Relaxed structures: Im-3m Fe(100) on Fm-3m HfC(100)

5 cells of Fe(100) on 4 of HfC(100), with [012] along [011]; the film is strained by +2.6% and +2.6% in the plane and −2.9% along its normal. The learned potential PET-MAD placed the film on the substrate, for up to three pairs of terminations. DFT then relaxed up to 6 Å on each side of the interface, with the rest of the substrate held and the rest of the film rigid, and the same atoms of each slab alone.

The interface (C20Fe45Hf20), relaxed in r2SCAN+rVV10:
85
Lattice="6.5507 0 0 0 6.5507 0 0 0 35.84" pbc="T T F"
C 1.636 1.635 6.729
C 4.912 1.635 6.729
C 1.636 4.91 6.729
C 4.912 4.91 6.729
Hf -0.001 0 6.81
Hf 3.275 0 6.81
Hf -0.001 3.275 6.81
Hf 3.275 3.275 6.81
C 3.273 3.273 9.013
C 6.549 3.273 9.013
C 3.273 6.548 9.013
C 6.549 6.548 9.013
Hf 1.638 1.639 9.068
Hf 4.913 1.639 9.068
Hf 1.638 4.914 9.068
Hf 4.913 4.914 9.068
Hf 0 0 11.345
Hf 3.275 0 11.345
C 1.638 1.638 11.345
C 4.913 1.638 11.345
Hf 0 3.275 11.345
Hf 3.275 3.275 11.345
C 1.638 4.913 11.345
C 4.913 4.913 11.345
Hf 1.638 1.638 13.646
Hf 4.914 1.638 13.633
Hf 1.638 4.913 13.554
Hf 4.914 4.913 13.646
C 0.007 3.294 13.691
C 3.258 3.282 13.69
C 0.019 6.544 13.69
C 3.269 6.533 13.69
Hf 0.017 0.097 15.918
Hf 3.261 3.179 15.918
Hf 6.456 3.291 15.919
Hf 3.373 6.535 15.918
C 4.914 1.638 15.953
C 1.639 1.638 16.15
C 4.915 4.913 16.15
C 1.64 4.914 16.988
Fe 1.99 0.406 18.022
Fe 4.916 1.638 17.993
Fe 1.291 2.873 18.022
Fe 3.684 4.565 18.022
Fe 6.151 5.264 18.023
Fe 0.237 0.951 19.404
Fe 3.046 2.327 19.404
Fe 5.606 3.51 19.404
Fe 1.643 4.915 19.388
Fe 4.229 6.319 19.404
Fe 2.256 0.342 20.782
Fe 4.918 1.639 20.808
Fe 1.029 2.937 20.782
Fe 3.62 4.301 20.782
Fe 6.216 5.528 20.782
Fe 0.331 0.977 22.175
Fe 2.955 2.301 22.175
Fe 5.58 3.603 22.175
Fe 1.643 4.915 22.168
Fe 4.256 6.227 22.175
Fe 2.298 0.329 23.552
Fe 4.918 1.639 23.552
Fe 0.988 2.95 23.552
Fe 3.608 4.26 23.552
Fe 6.228 5.57 23.552
Fe 0.333 0.984 24.938
Fe 2.953 2.295 24.938
Fe 5.573 3.605 24.938
Fe 1.643 4.915 24.938
Fe 4.263 6.225 24.938
Fe 2.298 0.329 26.325
Fe 4.918 1.639 26.325
Fe 0.988 2.95 26.325
Fe 3.608 4.26 26.325
Fe 6.228 5.57 26.325
Fe 0.333 0.984 27.711
Fe 2.953 2.295 27.711
Fe 5.573 3.605 27.711
Fe 1.643 4.915 27.711
Fe 4.263 6.225 27.711
Fe 2.298 0.329 29.098
Fe 4.918 1.639 29.098
Fe 0.988 2.95 29.098
Fe 3.608 4.26 29.098
Fe 6.228 5.57 29.098

The strained slab of Im-3m Fe(100) alone (Fe45), relaxed in r2SCAN+rVV10:
45
Lattice="6.5507 0 0 0 6.5507 0 0 0 25.6" pbc="T T F"
Fe 2.301 0.331 7.334
Fe 4.921 1.641 7.334
Fe 0.991 2.951 7.334
Fe 3.611 4.261 7.334
Fe 6.231 5.571 7.334
Fe 0.336 0.986 8.62
Fe 2.956 2.296 8.62
Fe 5.576 3.606 8.62
Fe 1.646 4.916 8.62
Fe 4.266 6.226 8.62
Fe 2.301 0.331 10.031
Fe 4.921 1.641 10.031
Fe 0.991 2.951 10.031
Fe 3.611 4.261 10.031
Fe 6.232 5.571 10.031
Fe 0.336 0.986 11.42
Fe 2.956 2.296 11.42
Fe 5.576 3.606 11.42
Fe 1.646 4.916 11.42
Fe 4.266 6.226 11.42
Fe 2.301 0.331 12.8
Fe 4.921 1.641 12.8
Fe 0.991 2.951 12.8
Fe 3.611 4.261 12.8
Fe 6.231 5.571 12.8
Fe 0.336 0.986 14.186
Fe 2.956 2.296 14.186
Fe 5.576 3.606 14.186
Fe 1.646 4.916 14.186
Fe 4.266 6.226 14.186
Fe 2.301 0.331 15.573
Fe 4.921 1.641 15.573
Fe 0.991 2.951 15.573
Fe 3.611 4.261 15.573
Fe 6.231 5.571 15.573
Fe 0.336 0.986 16.959
Fe 2.956 2.296 16.959
Fe 5.576 3.606 16.959
Fe 1.646 4.916 16.959
Fe 4.266 6.226 16.959
Fe 2.301 0.331 18.346
Fe 4.921 1.641 18.346
Fe 0.991 2.951 18.346
Fe 3.611 4.261 18.346
Fe 6.231 5.571 18.346
